Relaxed structures: Pm-3n Nb3Te(110) on Pnma SrTa2O6(001)

2 cells of Nb3Te(110) on 1 of SrTa2O6(001), with [1-10] along [010]; the film is strained by +4.7% and +2.6% in the plane and −2.2% along its normal. The learned potential PET-MAD placed the film on the substrate, for up to three pairs of terminations. DFT then relaxed up to 6 Å on each side of the interface, with the rest of the substrate held and the rest of the film rigid, and the same atoms of each slab alone.

The interface (48 Nb, 84 O, 14 Sr, 28 Ta and 16 Te atoms), relaxed in r2SCAN+rVV10:
190
Lattice="7.6219 0 0 0 11.0044 0 0 0 48" pbc="T T F"
O 3.934 0.218 7.112
O 7.494 0.217 7.112
O 1.905 9.257 7.424
O 3.982 3.354 7.561
O 7.449 3.351 7.558
O 5.716 9.223 7.949
Ta 0.06 9.558 8.082
Ta 3.753 9.558 8.082
Ta 3.825 1.732 8.339
Ta 7.607 1.731 8.339
Sr 1.907 5.902 8.266
O 1.904 1.527 8.447
Sr 5.717 4.84 8.547
O 5.715 1.452 8.909
O 0.263 7.701 8.901
O 3.546 7.703 8.902
O 0.224 10.488 9.624
O 3.588 10.488 9.625
O 0.261 5.182 9.809
O 3.55 5.183 9.81
O 0.241 2.304 10.306
O 3.566 2.304 10.307
O 5.716 6.854 10.256
Ta 3.864 7.095 10.792
Ta 7.575 7.096 10.792
O 5.717 3.938 10.906
Sr 5.716 10.75 10.875
O 1.906 7.097 11.081
Sr 1.905 0.522 11.194
Ta 0.034 3.92 11.268
Ta 3.782 3.919 11.267
O 1.906 4.041 11.838
O 4.197 8.655 11.828
O 7.237 8.655 11.827
O 4.046 5.788 12.255
O 7.387 5.788 12.255
O 4.075 0.266 12.628
O 7.357 0.266 12.628
O 4.194 3.161 13.07
O 7.239 3.161 13.07
O 1.905 9.575 13.062
Sr 1.905 5.937 13.637
Ta 0.03 9.436 13.639
Ta 3.781 9.436 13.639
O 1.905 1.617 13.669
O 5.716 9.388 14.034
Ta 3.841 1.568 14.064
Ta 7.592 1.568 14.064
Sr 5.716 5.067 14.066
O 5.716 1.429 14.641
O 0.383 7.843 14.633
O 3.428 7.843 14.633
O 0.264 10.739 15.076
O 3.547 10.739 15.076
O 0.264 5.237 15.432
O 3.547 5.237 15.432
O 0.383 2.341 15.874
O 3.428 2.341 15.874
O 5.716 6.931 15.866
Ta 3.841 7.07 16.444
Ta 7.592 7.07 16.444
Sr 5.716 10.569 16.442
O 5.716 3.886 16.473
O 1.905 7.119 16.839
Sr 1.905 0.435 16.87
Ta 0.03 3.934 16.868
Ta 3.781 3.934 16.868
O 1.905 4.073 17.445
O 4.194 8.664 17.437
O 7.239 8.664 17.437
O 4.075 5.768 17.88
O 7.357 5.768 17.88
O 4.075 0.266 18.236
O 7.357 0.266 18.236
O 4.194 3.161 18.678
O 7.239 3.161 18.678
O 1.905 9.575 18.671
Sr 1.905 5.937 19.246
Ta 0.03 9.436 19.248
Ta 3.781 9.436 19.248
O 1.905 1.617 19.277
O 5.716 9.388 19.643
Ta 3.841 1.568 19.672
Ta 7.592 1.568 19.672
Sr 5.716 5.067 19.674
O 5.716 1.429 20.249
O 0.383 7.843 20.241
O 3.428 7.843 20.241
O 0.264 10.739 20.684
O 3.547 10.739 20.684
O 3.604 5.274 20.969
O 0.235 5.257 21.067
O 0.368 2.295 21.501
O 3.423 2.308 21.485
O 5.734 6.989 21.499
O 5.729 3.821 22.021
Ta 3.843 7.04 22.007
Ta 7.614 7.103 22.095
Sr 5.759 10.502 22.053
Ta 3.796 3.944 22.404
Sr 1.825 0.406 22.49
Ta 7.616 3.907 22.486
O 1.92 7.118 22.459
O 1.93 4.138 22.819
O 4.231 8.635 23.034
O 7.244 8.587 23.241
O 4.093 5.766 23.441
O 7.344 5.75 23.508
O 4.047 0.159 23.667
O 7.236 0.229 24.247
O 4.061 3.326 24.225
O 0.034 3.174 24.314
O 1.85 9.566 24.357
Sr 1.84 5.571 24.77
Ta 3.649 9.275 24.766
Ta 4.044 1.588 24.949
O 2.103 1.647 25.127
Ta 7.599 9.48 25.17
Sr 5.741 6.433 25.264
O 5.624 9.023 25.358
O 3.348 7.497 25.523
Ta 0.164 1.71 25.582
O 5.771 1.962 25.658
O 0.339 7.716 25.902
O 3.915 10.774 26.086
O 0.982 10.786 26.388
Nb 2.614 0.996 27.3
Nb 5.466 3.064 27.353
Nb 2.891 7.027 27.446
Nb 5.23 9.677 27.388
Nb 0.316 7.72 28.019
Nb 0.088 10.588 28.193
Nb 0.203 2.414 28.419
Nb 0.293 5.079 28.363
Nb 3.096 3.846 28.943
Nb 4.949 6.468 29.042
Nb 4.876 1.08 29.146
Nb 3.157 9.175 29.126
Te 5.94 9.223 30.05
Te 2.13 0.99 30.07
Te 5.871 3.796 30.089
Te 2.115 6.5 30.101
Nb 6.877 0.972 30.949
Nb 1.21 3.779 30.907
Nb 6.877 6.527 30.897
Nb 1.149 9.272 30.907
Nb 4.02 2.389 31.86
Nb 4.022 5.151 31.854
Nb 4.032 7.901 31.857
Nb 4.019 10.64 31.872
Nb 1.16 1.013 32.772
Nb 6.893 3.762 32.773
Nb 1.16 6.515 32.772
Nb 6.893 9.264 32.773
Te 5.934 1.011 33.664
Te 2.12 3.762 33.663
Te 5.934 6.513 33.664
Te 2.12 9.265 33.663
Nb 3.083 1.011 34.553
Nb 4.969 3.765 34.553
Nb 3.083 6.513 34.553
Nb 4.969 9.267 34.553
Nb 0.217 2.389 35.479
Nb 0.217 5.14 35.481
Nb 0.217 7.891 35.479
Nb 0.217 10.643 35.481
Nb 4.969 1.012 36.427
Nb 3.083 3.763 36.43
Nb 4.969 6.514 36.427
Nb 3.083 9.265 36.43
Te 2.13 1.012 37.276
Te 5.924 3.766 37.275
Te 2.13 6.514 37.276
Te 5.924 9.268 37.275
Nb 6.97 1.017 38.203
Nb 1.086 3.763 38.201
Nb 6.97 6.519 38.203
Nb 1.086 9.265 38.201
Nb 4.029 2.388 39.045
Nb 4.026 5.139 39.045
Nb 4.029 7.89 39.045
Nb 4.026 10.642 39.045
Nb 1.273 1.013 39.97
Nb 6.782 3.758 39.971
Nb 1.273 6.515 39.97
Nb 6.782 9.26 39.971
Te 5.946 1.002 40.884
Te 2.108 3.755 40.882
Te 5.946 6.505 40.884
Te 2.108 9.258 40.882

The strained slab of Pm-3n Nb3Te(110) alone (48 Nb and 16 Te atoms), relaxed in r2SCAN+rVV10:
64
Lattice="7.6219 0 0 0 11.0044 0 0 0 26.88" pbc="T T F"
Nb 2.776 0.887 6.729
Nb 5.253 3.593 6.729
Nb 2.762 6.35 6.73
Nb 5.261 9.142 6.73
Nb 0.205 2.352 7.612
Nb 0.209 5.108 7.612
Nb 0.202 7.855 7.616
Nb 0.195 10.602 7.615
Nb 4.865 0.975 8.207
Nb 3.162 3.729 8.206
Nb 4.862 6.49 8.205
Nb 3.164 9.234 8.204
Te 2.115 0.973 9.368
Te 5.911 3.733 9.366
Te 2.117 6.48 9.37
Te 5.91 9.229 9.371
Nb 6.847 0.971 10.139
Nb 1.18 3.721 10.139
Nb 6.845 6.474 10.137
Nb 1.181 9.222 10.137
Nb 4.014 2.343 11.106
Nb 4.014 5.094 11.107
Nb 4.013 7.845 11.106
Nb 4.013 10.596 11.107
Nb 1.147 0.971 12.029
Nb 6.88 3.72 12.03
Nb 1.147 6.473 12.029
Nb 6.88 9.222 12.03
Te 5.921 0.969 12.921
Te 2.107 3.72 12.92
Te 5.921 6.471 12.921
Te 2.107 9.223 12.92
Nb 3.07 0.969 13.81
Nb 4.956 3.723 13.809
Nb 3.07 6.471 13.81
Nb 4.956 9.225 13.809
Nb 0.204 2.347 14.736
Nb 0.204 5.098 14.737
Nb 0.204 7.849 14.736
Nb 0.204 10.601 14.737
Nb 4.955 0.97 15.684
Nb 3.07 3.721 15.686
Nb 4.955 6.472 15.684
Nb 3.07 9.223 15.686
Te 2.117 0.97 16.533
Te 5.911 3.724 16.532
Te 2.117 6.472 16.533
Te 5.911 9.226 16.532
Nb 6.956 0.975 17.46
Nb 1.073 3.721 17.458
Nb 6.956 6.477 17.46
Nb 1.073 9.223 17.458
Nb 4.015 2.346 18.302
Nb 4.013 5.097 18.302
Nb 4.015 7.848 18.302
Nb 4.013 10.6 18.302
Nb 1.26 0.971 19.226
Nb 6.769 3.716 19.227
Nb 1.26 6.473 19.226
Nb 6.769 9.218 19.227
Te 5.933 0.96 20.14
Te 2.095 3.713 20.138
Te 5.933 6.463 20.14
Te 2.095 9.216 20.138

The interface (48 Nb, 84 O, 14 Sr, 28 Ta and 16 Te atoms), relaxed in r2SCAN+rVV10:
190
Lattice="7.6219 0 0 0 11.0044 0 0 0 48" pbc="T T F"
O 3.934 0.218 6.889
O 7.494 0.217 6.889
O 1.905 9.257 7.201
O 3.982 3.354 7.338
O 7.449 3.351 7.335
O 5.716 9.223 7.726
Ta 0.06 9.558 7.859
Ta 3.753 9.558 7.859
Sr 1.907 5.902 8.043
Ta 3.825 1.732 8.117
Ta 7.607 1.731 8.116
O 1.904 1.527 8.224
Sr 5.717 4.84 8.324
O 5.715 1.452 8.686
O 0.263 7.701 8.678
O 3.546 7.703 8.679
O 0.224 10.488 9.401
O 3.588 10.488 9.402
O 0.261 5.182 9.587
O 3.55 5.183 9.587
O 5.716 6.854 10.033
O 0.241 2.304 10.083
O 3.566 2.304 10.084
Ta 3.864 7.095 10.569
Ta 7.575 7.096 10.569
O 5.717 3.938 10.683
Sr 5.716 10.75 10.652
O 1.906 7.097 10.858
Sr 1.905 0.522 10.971
Ta 0.034 3.92 11.045
Ta 3.782 3.919 11.044
O 1.906 4.041 11.615
O 4.197 8.655 11.605
O 7.237 8.655 11.604
O 4.046 5.788 12.032
O 7.387 5.788 12.032
O 4.075 0.266 12.405
O 7.357 0.266 12.405
O 4.194 3.161 12.847
O 7.239 3.161 12.847
O 1.905 9.575 12.839
O 1.905 1.617 13.446
Sr 1.905 5.937 13.415
Ta 0.03 9.436 13.417
Ta 3.781 9.436 13.417
Ta 3.841 1.568 13.841
Ta 7.592 1.568 13.841
Sr 5.716 5.067 13.843
O 5.716 9.388 13.812
O 5.716 1.429 14.418
O 0.383 7.843 14.41
O 3.428 7.843 14.41
O 0.264 10.739 14.853
O 3.547 10.739 14.853
O 0.264 5.237 15.209
O 3.547 5.237 15.209
O 5.716 6.931 15.644
O 0.383 2.341 15.651
O 3.428 2.341 15.651
Ta 3.841 7.07 16.221
Ta 7.592 7.07 16.221
Sr 5.716 10.569 16.219
O 5.716 3.886 16.25
Sr 1.905 0.435 16.647
Ta 0.03 3.934 16.645
Ta 3.781 3.934 16.645
O 1.905 7.119 16.616
O 1.905 4.073 17.222
O 4.194 8.664 17.215
O 7.239 8.664 17.215
O 4.075 5.768 17.657
O 7.357 5.768 17.657
O 4.075 0.266 18.013
O 7.357 0.266 18.013
O 1.905 9.575 18.448
O 4.194 3.161 18.456
O 7.239 3.161 18.456
Sr 1.905 5.937 19.023
Ta 0.03 9.436 19.025
Ta 3.781 9.436 19.025
O 1.905 1.617 19.054
Ta 3.841 1.568 19.449
Ta 7.592 1.568 19.449
O 5.716 9.388 19.42
Sr 5.716 5.067 19.451
O 5.716 1.429 20.026
O 0.383 7.843 20.019
O 3.428 7.843 20.019
O 0.264 10.739 20.461
O 3.547 10.739 20.461
O 0.235 5.279 20.774
O 3.559 5.259 20.834
O 0.403 2.321 21.241
O 3.432 2.317 21.27
O 5.722 6.992 21.263
O 5.7 3.855 21.777
Ta 3.839 7.024 21.79
Ta 7.599 7.057 21.819
Sr 5.718 10.558 21.835
Ta 0.032 3.933 22.207
O 1.92 7.133 22.23
Sr 1.923 0.408 22.294
Ta 3.833 3.877 22.306
O 1.893 4.117 22.711
O 4.231 8.666 22.849
O 7.268 8.577 22.959
O 7.334 5.745 23.236
O 4.122 5.736 23.259
O 7.333 0.146 23.649
O 4.112 0.272 23.819
O 7.252 3.094 23.896
O 3.911 3.032 24.062
O 1.919 9.588 24.133
Sr 1.943 5.89 24.469
Ta 3.808 9.279 24.665
Ta 0.067 9.255 24.784
O 1.801 1.428 24.971
Ta 7.421 1.548 24.957
Sr 5.641 6.351 25.152
O 5.75 8.942 25.171
Ta 3.741 1.517 25.259
O 3.478 7.606 25.312
O 0.276 7.414 25.478
O 5.648 2.096 25.756
O 7.147 10.844 26.075
O 4.163 10.69 26.234
Te 1.135 3.86 26.877
Te 1.66 9.401 27.17
Nb 5.888 9.682 27.404
Nb 5.686 3.163 27.512
Nb 0.563 0.941 27.647
Nb 0.594 6.835 27.575
Nb 3.607 10.847 28.374
Nb 3.184 2.512 28.535
Nb 3.174 5.208 28.564
Nb 3.296 7.806 28.646
Nb 6.026 6.493 29.178
Nb 6.156 1.172 29.357
Nb 0.18 3.874 29.433
Nb 0.193 9.178 29.438
Te 1.33 1.072 30.334
Te 5.084 3.842 30.317
Te 5.142 9.338 30.28
Te 1.248 6.531 30.351
Nb 4.158 6.595 31.147
Nb 2.286 9.338 31.14
Nb 4.164 1.055 31.175
Nb 2.216 3.835 31.181
Nb 7.025 2.446 32.119
Nb 7 5.194 32.132
Nb 7.009 7.941 32.111
Nb 7.011 10.697 32.108
Nb 2.266 1.077 33.026
Nb 4.154 3.83 33.024
Nb 2.266 6.58 33.026
Nb 4.154 9.333 33.024
Te 5.114 1.078 33.915
Te 1.307 3.828 33.917
Te 5.114 6.58 33.915
Te 1.307 9.33 33.917
Nb 0.342 1.08 34.805
Nb 6.077 3.829 34.806
Nb 0.342 6.582 34.805
Nb 6.077 9.331 34.806
Nb 3.212 2.455 35.733
Nb 3.212 5.206 35.732
Nb 3.212 7.958 35.733
Nb 3.212 10.708 35.732
Nb 6.075 1.078 36.679
Nb 0.367 3.83 36.697
Nb 6.075 6.58 36.679
Nb 0.367 9.333 36.697
Te 1.302 1.08 37.485
Te 5.102 3.829 37.498
Te 1.302 6.583 37.485
Te 5.102 9.331 37.498
Nb 4.065 1.078 38.465
Nb 4.065 6.58 38.465
Nb 2.337 3.83 38.605
Nb 2.337 9.332 38.605
Nb 7.027 2.456 39.238
Nb 7.032 5.211 39.237
Nb 7.027 7.958 39.238
Nb 7.032 10.713 39.237
Nb 2.176 1.072 40.117
Nb 2.176 6.574 40.117
Nb 4.447 3.821 40.215
Nb 4.447 9.323 40.215
Te 5.124 1.066 41.146
Te 5.124 6.568 41.146

The strained slab of Pm-3n Nb3Te(110) alone (48 Nb and 16 Te atoms), relaxed in r2SCAN+rVV10:
64
Lattice="7.6219 0 0 0 11.0044 0 0 0 28" pbc="T T F"
Te 1.28 3.851 6.788
Te 1.279 9.353 6.789
Nb 0.614 1.101 7.723
Nb 0.614 6.602 7.723
Nb 5.965 3.831 7.782
Nb 5.964 9.334 7.782
Nb 3.18 2.493 8.661
Nb 3.182 5.239 8.664
Nb 3.18 7.995 8.661
Nb 3.182 10.741 8.664
Nb 6.116 1.117 9.285
Nb 6.116 6.619 9.285
Nb 0.233 3.87 9.477
Nb 0.233 9.373 9.477
Te 1.259 1.116 10.42
Te 5.097 3.864 10.401
Te 1.259 6.618 10.42
Te 5.096 9.366 10.401
Nb 4.147 1.113 11.206
Nb 4.147 6.615 11.206
Nb 2.247 3.866 11.251
Nb 2.246 9.368 11.251
Nb 7.009 2.491 12.19
Nb 7.005 5.238 12.191
Nb 7.009 7.993 12.19
Nb 7.005 10.74 12.191
Nb 2.262 1.116 13.107
Nb 4.151 3.869 13.105
Nb 2.262 6.618 13.107
Nb 4.151 9.371 13.105
Te 5.111 1.117 13.996
Te 1.303 3.867 13.997
Te 5.111 6.619 13.996
Te 1.303 9.369 13.997
Nb 0.338 1.119 14.886
Nb 6.074 3.867 14.886
Nb 0.338 6.621 14.886
Nb 6.074 9.37 14.886
Nb 3.208 2.494 15.814
Nb 3.208 5.245 15.813
Nb 3.208 7.997 15.814
Nb 3.208 10.747 15.813
Nb 6.071 1.116 16.76
Nb 0.363 3.869 16.778
Nb 6.071 6.619 16.76
Nb 0.363 9.371 16.778
Te 1.298 1.119 17.566
Te 5.098 3.868 17.579
Te 1.298 6.621 17.566
Te 5.098 9.37 17.579
Nb 4.062 1.116 18.546
Nb 4.062 6.619 18.546
Nb 2.333 3.869 18.685
Nb 2.333 9.371 18.685
Nb 7.024 2.495 19.319
Nb 7.028 5.25 19.318
Nb 7.024 7.997 19.319
Nb 7.028 10.752 19.318
Nb 2.172 1.111 20.198
Nb 2.172 6.613 20.198
Nb 4.443 3.86 20.296
Nb 4.443 9.362 20.296
Te 5.12 1.105 21.227
Te 5.12 6.607 21.227
